Relaxed structures from a DFT study of atomic Ru adsorbed on Ru(0001) precovered with 15.7 Si per nm²

They can include metastable forms and reference structures, such as a clean host or a free molecule. Learned potentials proposed many of the starting structures, and made any amorphous part.

A slab (Ru65Si16), relaxed in rev-vdW-DF2 with the first 32 atoms held:
81
Lattice="10.8425 0 0 -5.4212 9.3898 0 0 0 22.5" pbc="T T F"
Ru 0 1.565 6
Ru 2.711 1.565 6
Ru 5.421 1.565 6
Ru 8.132 1.565 6
Ru -1.355 3.912 6
Ru 1.355 3.912 6
Ru 4.066 3.912 6
Ru 6.777 3.912 6
Ru -2.711 6.26 6
Ru 0 6.26 6
Ru 2.711 6.26 6
Ru 5.421 6.26 6
Ru -4.066 8.607 6
Ru -1.355 8.607 6
Ru 1.355 8.607 6
Ru 4.066 8.607 6
Ru 1.355 0.783 8.138
Ru 4.066 0.783 8.138
Ru 6.777 0.783 8.138
Ru 9.487 0.783 8.138
Ru 0 3.13 8.138
Ru 2.711 3.13 8.138
Ru 5.421 3.13 8.138
Ru 8.132 3.13 8.138
Ru -1.355 5.477 8.138
Ru 1.355 5.477 8.138
Ru 4.066 5.477 8.138
Ru 6.777 5.477 8.138
Ru -2.711 7.825 8.138
Ru 0 7.825 8.138
Ru 2.711 7.825 8.138
Ru 5.421 7.825 8.138
Ru 0.005 1.562 10.238
Ru 2.715 1.562 10.235
Ru 5.428 1.563 10.241
Ru 8.136 1.564 10.244
Ru -1.348 3.908 10.238
Ru 1.361 3.909 10.238
Ru 4.069 3.908 10.239
Ru 0.003 6.257 10.244
Ru 2.719 6.258 10.245
Ru -4.061 8.608 10.239
Ru -1.35 8.602 10.241
Ru 1.362 8.604 10.241
Ru 4.072 8.601 10.245
Ru 6.783 3.921 10.267
Ru -2.715 6.25 10.267
Ru 5.437 6.251 10.269
Ru 1.358 0.792 12.386
Ru 4.068 0.781 12.391
Ru 6.773 0.779 12.378
Ru 9.484 0.783 12.409
Ru 0.008 3.126 12.394
Ru 2.704 3.123 12.386
Ru 5.402 3.124 12.403
Ru 8.147 3.123 12.405
Ru -1.342 5.468 12.405
Ru 1.354 5.48 12.409
Ru 4.053 5.462 12.404
Ru -2.715 7.845 12.403
Ru 0.002 7.829 12.378
Ru 2.708 7.827 12.388
Ru 5.429 7.844 12.404
Ru 6.778 5.477 12.453
Si 6.775 3.633 14.349
Si -2.471 6.401 14.349
Si 5.206 6.384 14.336
Si 2.738 1.55 14.42
Si 5.407 1.52 14.412
Si 8.138 1.516 14.407
Si 0.013 1.558 14.417
Si -1.313 3.888 14.403
Si 1.369 3.904 14.417
Si 4.029 3.872 14.414
Si 0.045 6.278 14.407
Si 2.681 6.26 14.406
Si -1.323 8.641 14.412
Si 1.356 8.607 14.39
Si 4.052 8.633 14.406
Si -4.049 8.661 14.414
Ru 6.789 5.469 15.644

A slab (Ru65Si16), relaxed in rev-vdW-DF2 with the first 32 atoms held:
81
Lattice="10.8425 0 0 -5.4212 9.3898 0 0 0 22.5" pbc="T T F"
Ru 0 1.565 6
Ru 2.711 1.565 6
Ru 5.421 1.565 6
Ru 8.132 1.565 6
Ru -1.355 3.912 6
Ru 1.355 3.912 6
Ru 4.066 3.912 6
Ru 6.777 3.912 6
Ru -2.711 6.26 6
Ru 0 6.26 6
Ru 2.711 6.26 6
Ru 5.421 6.26 6
Ru -4.066 8.607 6
Ru -1.355 8.607 6
Ru 1.355 8.607 6
Ru 4.066 8.607 6
Ru 1.355 0.783 8.138
Ru 4.066 0.783 8.138
Ru 6.777 0.783 8.138
Ru 9.487 0.783 8.138
Ru 0 3.13 8.138
Ru 2.711 3.13 8.138
Ru 5.421 3.13 8.138
Ru 8.132 3.13 8.138
Ru -1.355 5.477 8.138
Ru 1.355 5.477 8.138
Ru 4.066 5.477 8.138
Ru 6.777 5.477 8.138
Ru -2.711 7.825 8.138
Ru 0 7.825 8.138
Ru 2.711 7.825 8.138
Ru 5.421 7.825 8.138
Ru 0.003 1.562 10.243
Ru 2.719 1.563 10.245
Ru -1.35 3.907 10.241
Ru 1.362 3.909 10.24
Ru 4.072 3.906 10.245
Ru 6.782 3.913 10.239
Ru -2.706 6.258 10.235
Ru 0.007 6.258 10.241
Ru 2.715 6.259 10.243
Ru 5.427 6.257 10.238
Ru -4.06 8.604 10.238
Ru -1.353 8.603 10.239
Ru 4.073 8.603 10.238
Ru 5.438 1.556 10.269
Ru 8.127 1.555 10.267
Ru 1.362 8.617 10.267
Ru 1.354 0.785 12.408
Ru 4.053 0.766 12.404
Ru 9.5 0.773 12.405
Ru 0.002 3.135 12.378
Ru 2.708 3.132 12.388
Ru 5.429 3.149 12.404
Ru 8.128 3.15 12.403
Ru -1.353 5.476 12.39
Ru 1.352 5.474 12.378
Ru 4.063 5.477 12.409
Ru 6.779 5.487 12.386
Ru -2.718 7.818 12.388
Ru -0.02 7.819 12.402
Ru 2.725 7.818 12.405
Ru 5.428 7.821 12.393
Ru 6.778 0.782 12.454
Si 5.208 1.687 14.335
Si 8.375 1.707 14.35
Si 1.352 8.328 14.349
Si 0.047 1.583 14.407
Si 2.683 1.565 14.406
Si -1.324 3.947 14.413
Si 1.355 3.913 14.392
Si 4.052 3.936 14.407
Si 6.793 3.966 14.415
Si -2.682 6.242 14.421
Si -0.014 6.216 14.413
Si 2.718 6.21 14.408
Si 5.434 6.254 14.416
Si -4.056 8.6 14.418
Si -1.396 8.566 14.415
Si 4.106 8.584 14.403
Ru 6.792 0.774 15.644
